Relaxed surfaces of BaPt2SnBi (P21/m)

Miller indices refer to the conventional cell with roughly a = 5.0 Å, b = 4.9 Å, c = 10.6 Å, beta = 92.6°. A slab's termination, or an adsorbate's site, needn't be the most stable one. Unless it was free, the lattice is the bulk crystal's, which may come from another functional.

A (100) slab (6 Ba, 6 Bi, 12 Pt and 6 Sn atoms), relaxed in r2SCAN+rVV10:
30
Lattice="4.8168 0 0 0 10.4076 0 0 0 28.7659" pbc="T T F"
Sn 3.613 9.256 7.935
Bi 1.204 5.382 8.002
Ba 3.613 2.528 8.247
Pt 3.613 6.66 8.404
Pt 1.204 10.319 8.62
Pt 3.613 0.13 10.339
Pt 1.204 3.884 10.509
Ba 1.204 7.972 10.65
Bi 3.613 5.249 10.693
Sn 1.204 1.248 10.914
Sn 3.613 9.49 12.891
Bi 1.204 5.35 13.126
Pt 3.613 6.829 13.109
Ba 3.613 2.722 13.253
Pt 1.204 0.213 13.447
Pt 3.613 0.275 15.319
Ba 1.204 8.174 15.513
Bi 3.613 5.545 15.64
Pt 1.204 4.066 15.656
Sn 1.204 1.405 15.875
Sn 3.613 9.647 17.852
Ba 3.613 2.923 18.116
Bi 1.204 5.647 18.073
Pt 3.613 7.012 18.257
Pt 1.204 0.357 18.427
Pt 3.613 0.576 20.146
Pt 1.204 4.235 20.362
Ba 1.204 8.367 20.518
Sn 1.204 1.639 20.83
Bi 3.613 5.514 20.764

A (010) slab (6 Ba, 6 Bi, 12 Pt and 6 Sn atoms), relaxed in r2SCAN+rVV10:
30
Lattice="4.9721 0 0 -0.5104 10.3951 0 0 0 27.8421" pbc="T T F"
Bi 3.437 5.378 7.659
Sn 0.908 9.242 7.824
Ba 0.995 2.454 7.916
Pt 0.961 6.605 8.072
Pt 3.365 10.249 8.238
Pt 3.45 3.832 10.088
Pt 0.967 0.028 10.263
Bi 0.962 5.115 10.297
Ba 3.399 7.852 10.33
Sn 3.426 1.189 10.441
Bi 3.488 5.162 12.672
Pt 0.996 6.595 12.707
Sn 1.065 9.295 12.685
Pt 4.092 0.049 12.757
Ba 1.058 2.551 12.807
Ba 3.404 7.844 15.035
Pt 3.466 3.8 15.135
Pt 0.369 10.346 15.085
Sn 3.397 1.1 15.157
Bi 0.974 5.233 15.17
Sn 1.035 9.206 17.401
Ba 1.063 2.543 17.512
Bi 3.5 5.28 17.545
Pt 3.494 10.367 17.579
Pt 1.012 6.563 17.754
Pt 1.096 0.146 19.604
Pt 3.5 3.79 19.77
Ba 3.467 7.941 19.926
Sn 3.554 1.153 20.018
Bi 1.025 5.017 20.183

A (101) slab (6 Ba, 6 Bi, 12 Pt and 6 Sn atoms), relaxed in r2SCAN+rVV10:
30
Lattice="4.8168 0 0 0 11.7522 0 0 0 28.8352" pbc="T T F"
Ba 3.613 1.918 8.231
Bi 3.613 5.403 8.796
Sn 3.613 10.045 9.178
Pt 1.204 11.295 9.358
Pt 1.204 4.017 9.711
Pt 3.613 7.693 10.419
Pt 3.613 0.419 10.891
Sn 1.204 1.689 10.948
Bi 1.204 6.5 10.976
Ba 1.204 10.002 12.168
Ba 3.613 4.116 12.303
Bi 3.613 7.65 13.25
Sn 3.613 0.586 13.617
Pt 1.204 1.855 13.647
Pt 1.204 6.391 13.915
Pt 3.613 10.001 14.92
Pt 3.613 2.784 15.188
Sn 1.204 4.053 15.218
Bi 1.204 8.741 15.585
Ba 1.204 0.523 16.533
Ba 3.613 6.389 16.668
Sn 3.613 2.95 17.888
Pt 1.204 4.22 17.945
Bi 3.613 9.891 17.859
Pt 1.204 8.698 18.416
Pt 3.613 0.621 19.124
Pt 3.613 5.096 19.477
Sn 1.204 6.346 19.657
Bi 1.204 10.988 20.039
Ba 1.204 2.721 20.604

A (013) slab (8 Ba, 8 Bi, 16 Pt and 8 Sn atoms), relaxed in r2SCAN+rVV10:
40
Lattice="4.9721 0 0 -0.5104 17.801 0 0 0 25.7008" pbc="T T F"
Bi 3.53 10.029 7.707
Pt 3.486 7.378 8.328
Pt 0.998 0.813 8.44
Ba 1.017 4.274 8.57
Sn 1.026 16.056 8.58
Ba 3.395 13.324 8.664
Sn 3.467 1.544 8.916
Bi 1.001 7.99 9.104
Pt 1.031 10.741 9.098
Pt 3.473 16.743 9.436
Bi 3.511 5.971 10.647
Pt 0.279 14.814 10.822
Pt 3.493 3.196 11.016
Sn 1.053 12.293 11.233
Ba 3.438 9.503 11.405
Ba 0.999 0.455 11.525
Pt 1.026 6.861 11.726
Sn 2.808 15.492 11.745
Bi 1.002 4.04 12.126
Pt 3.534 12.901 12.219
Pt 0.418 10.97 13.482
Bi 3.459 2.031 13.575
Sn 1.143 8.379 13.956
Pt 2.925 17.01 13.975
Ba 3.462 5.615 14.176
Ba 0.513 14.369 14.296
Sn 2.898 11.578 14.468
Pt 0.969 2.874 14.685
Pt 3.672 9.058 14.879
Bi 0.951 0.099 15.054
Pt 0.479 7.128 16.264
Pt 2.92 13.131 16.603
Bi 2.95 15.881 16.596
Sn 0.995 4.526 16.785
Ba 0.556 10.548 17.037
Ba 3.445 1.797 17.13
Sn 2.925 7.815 17.121
Pt 3.464 5.257 17.261
Pt 0.465 16.493 17.373
Bi 0.421 13.842 17.993

A (11-2) slab (8 Ba, 8 Bi, 16 Pt and 8 Sn atoms), relaxed in r2SCAN+rVV10 with the first 20 atoms held:
40
Lattice="6.9227 0 0 -0.147 12.2941 0 0 0 25.9843" pbc="T T F"
Sn 3.862 1.972 10.842
Pt 3.544 7.701 10.825
Pt 1.704 3.538 11.346
Ba 0.297 0.695 11.529
Ba 0.142 6.693 11.53
Bi 5.326 9.822 11.528
Bi 1.889 9.861 11.531
Pt 5.658 3.851 11.713
Sn 3.499 5.417 12.217
Pt 3.671 11.982 12.234
Sn 0.511 3.819 13.767
Pt 0.192 9.548 13.75
Pt 5.275 5.385 14.271
Ba 3.868 2.542 14.454
Ba 3.713 8.541 14.455
Bi 1.974 11.669 14.453
Bi 5.46 11.708 14.456
Pt 2.306 5.698 14.638
Sn 0.148 7.264 15.142
Pt 0.467 1.535 15.159
Sn 0.153 0.218 8.02
Pt 4.915 1.732 8.472
Ba 3.469 4.838 8.547
Pt -0.002 5.941 8.534
Bi 1.784 8.034 8.478
Bi 5.247 8.093 8.507
Ba 3.465 11.224 8.589
Pt 2.052 1.877 8.878
Sn 6.833 3.467 9.264
Pt 0.104 10.146 9.314
Sn 4.1 5.769 16.721
Pt 3.759 11.384 16.67
Pt 1.958 7.359 17.106
Ba 0.541 4.397 17.437
Ba 0.398 10.305 17.395
Bi 5.686 1.143 17.477
Bi 2.226 1.202 17.506
Pt 4.012 3.294 17.451
Pt 6.018 7.504 17.512
Sn 3.857 9.017 17.964

A (103) slab (8 Ba, 8 Bi, 16 Pt and 8 Sn atoms), relaxed in r2SCAN+rVV10:
40
Lattice="4.8168 0 0 0 18.6021 0 0 0 25.5693" pbc="T T F"
Bi 3.613 0.002 7.766
Pt 3.613 2.688 8.35
Pt 1.204 9.635 8.362
Ba 1.204 5.854 8.514
Sn 1.204 12.304 8.606
Sn 3.613 8.58 8.708
Ba 3.613 15.185 8.722
Pt 3.613 11.225 9.049
Bi 1.204 2.061 9.236
Pt 1.204 17.892 9.19
Bi 3.613 4.201 10.642
Pt 3.613 7.028 10.906
Pt 1.204 13.725 10.944
Ba 1.204 9.855 11.349
Sn 3.613 12.552 11.437
Sn 1.204 16.397 11.364
Ba 3.613 0.576 11.485
Pt 1.204 3.337 11.832
Pt 3.613 15.243 11.864
Bi 1.204 6.197 12.117
Bi 3.613 8.282 13.452
Pt 3.613 11.142 13.738
Pt 1.204 17.838 13.706
Sn 1.204 1.927 14.132
Ba 1.204 13.903 14.084
Ba 3.613 4.624 14.22
Sn 3.613 16.684 14.205
Pt 3.613 0.754 14.625
Pt 1.204 7.451 14.663
Bi 1.204 10.278 14.927
Bi 3.613 12.417 16.333
Pt 3.613 15.189 16.379
Pt 1.204 3.254 16.52
Ba 1.204 17.896 16.847
Sn 1.204 5.899 16.861
Sn 3.613 2.175 16.964
Ba 3.613 8.624 17.055
Pt 3.613 4.844 17.207
Pt 1.204 11.791 17.219
Bi 1.204 14.476 17.804
